Relaxed structures: In0.6875Ga0.3125As0.8125P0.1875/AlAs on In0.3125Al0.6875As0.9375P0.0625(001)

Each layer is strained to the substrate's lattice, and an alloy is one quasirandom cell.

Bulk In0.6875Ga0.3125As0.8125P0.1875, strained in its (001) plane (13 As, 5 Ga, 11 In and 3 P atoms), relaxed in r2SCAN+rVV10:
32
Lattice="8.1798 0 0 0 8.1798 0 0 0 12.0942" pbc="T T T"
In 4.083 4.155 0.619
Ga 0.01 4.119 0.658
In 4.119 8.121 0.669
In 8.159 8.163 0.712
As 6.235 4.093 2.13
As 1.947 4.108 2.157
As 2.06 8.171 2.231
P 6.128 8.174 2.204
In 6.169 2.01 3.733
In 6.177 6.166 3.732
In 2.005 2.048 3.794
In 2.003 6.135 3.791
As 4.107 2.038 5.317
As 4.099 6.136 5.287
As 8.156 1.923 5.447
As 8.171 6.242 5.414
In 0.011 4.105 6.882
In 4.073 4.103 6.871
In 4.112 8.158 6.92
Ga 8.148 8.142 6.951
As 6.127 4.197 8.421
P 6.229 8.072 8.36
As 1.948 8.173 8.438
As 2.048 4.096 8.502
Ga 2.008 2.038 9.844
In 6.171 1.999 9.789
Ga 6.127 6.182 9.821
Ga 2.063 6.145 9.871
P 4.109 6.169 11.135
As 4.008 2.02 11.224
As 8.17 6.069 11.247
As 0.078 2.126 11.337

Bulk AlAs, strained in its (001) plane (AlAs), relaxed in r2SCAN+rVV10:
{"group": "I-4m2", "cell": {"a": 4.09, "c": 5.547}, "sites": [["Al", "2d", 0, 0.5, 0.75], ["As", "2b", 0, 0, 0.5]]}

A superlattice of the two layers (24 Al, 44 As, 6 Ga, 18 In and 4 P atoms), relaxed in r2SCAN:
96
Lattice="8.1798 0 0 0 8.1798 0 0 0 34.7814" pbc="T T T"
In 4.141 0.004 0.71
In 8.137 0.005 0.699
In 4.085 4.08 0.738
Ga 8.177 4.083 0.684
As 2.043 0.02 2.221
P 6.144 0.003 2.241
As 1.917 4.068 2.201
As 6.255 4.079 2.196
In 1.987 2.03 3.843
In 6.183 2.002 3.784
In 1.998 6.145 3.771
In 6.179 6.17 3.759
As 4.103 2.034 5.338
As 4.085 6.135 5.287
As 0.003 6.247 5.421
As 8.154 1.921 5.497
In 0.014 4.116 6.898
In 4.068 4.106 6.881
In 4.106 8.151 6.928
Ga 8.148 8.134 6.969
As 6.124 4.199 8.429
P 6.226 8.069 8.361
As 1.945 8.172 8.445
As 2.047 4.097 8.516
Ga 2.003 2.034 9.85
In 6.173 1.994 9.791
Ga 6.126 6.188 9.821
Ga 2.059 6.151 9.873
P 4.108 6.186 11.12
As 4.007 2.004 11.216
As 8.168 6.079 11.247
As 0.077 2.12 11.347
Ga 0.009 4.128 12.741
In 4.086 4.161 12.659
In 4.111 8.116 12.771
In 8.163 8.159 12.828
As 1.972 4.131 14.2
As 6.212 4.105 14.18
P 6.12 8.171 14.306
As 2.065 8.155 14.354
In 6.139 2.039 15.785
In 2.041 2.093 15.832
In 6.15 6.146 15.81
In 2.029 6.099 15.899
As 4.105 2.066 17.421
As 8.166 2.052 17.431
As 4.115 6.119 17.445
As 8.154 6.132 17.475
Al 4.095 0.007 18.774
Al 8.177 0.012 18.8
Al 4.107 4.087 18.807
Al 8.166 4.082 18.808
As 2.052 0.005 20.165
As 6.13 0.007 20.175
As 2.047 4.087 20.169
As 6.136 4.085 20.199
Al 2.047 6.136 21.545
Al 2.049 2.045 21.552
Al 6.134 2.041 21.567
Al 6.135 6.141 21.557
As 0.005 2.044 22.936
As 4.088 2.045 22.938
As 0.004 6.136 22.93
As 4.088 6.136 22.931
Al 0.003 4.091 24.313
Al 4.09 4.091 24.312
Al 0.003 8.179 24.311
Al 4.089 8.178 24.31
As 2.049 4.09 25.693
As 6.134 4.09 25.691
As 2.047 8.179 25.687
As 6.135 8.179 25.685
Al 2.05 2.04 27.067
Al 6.133 2.041 27.067
Al 2.049 6.138 27.067
Al 6.133 6.138 27.067
As 0.002 2.04 28.438
As 0.003 6.138 28.437
As 4.09 2.033 28.453
As 4.09 6.144 28.452
Al 0.006 4.089 29.805
Al 4.087 4.09 29.812
Al 0.001 8.178 29.82
Al 4.091 8.177 29.855
As 2.044 4.09 31.189
As 6.139 4.091 31.17
As 2.026 8.176 31.224
As 6.156 8.175 31.223
Al 2.03 2.058 32.585
Al 6.151 2.069 32.568
Al 2.03 6.118 32.592
Al 6.15 6.107 32.579
As 4.099 2.051 33.894
As 4.096 6.124 33.909
As 8.171 2.135 33.969
As 8.174 6.042 33.982
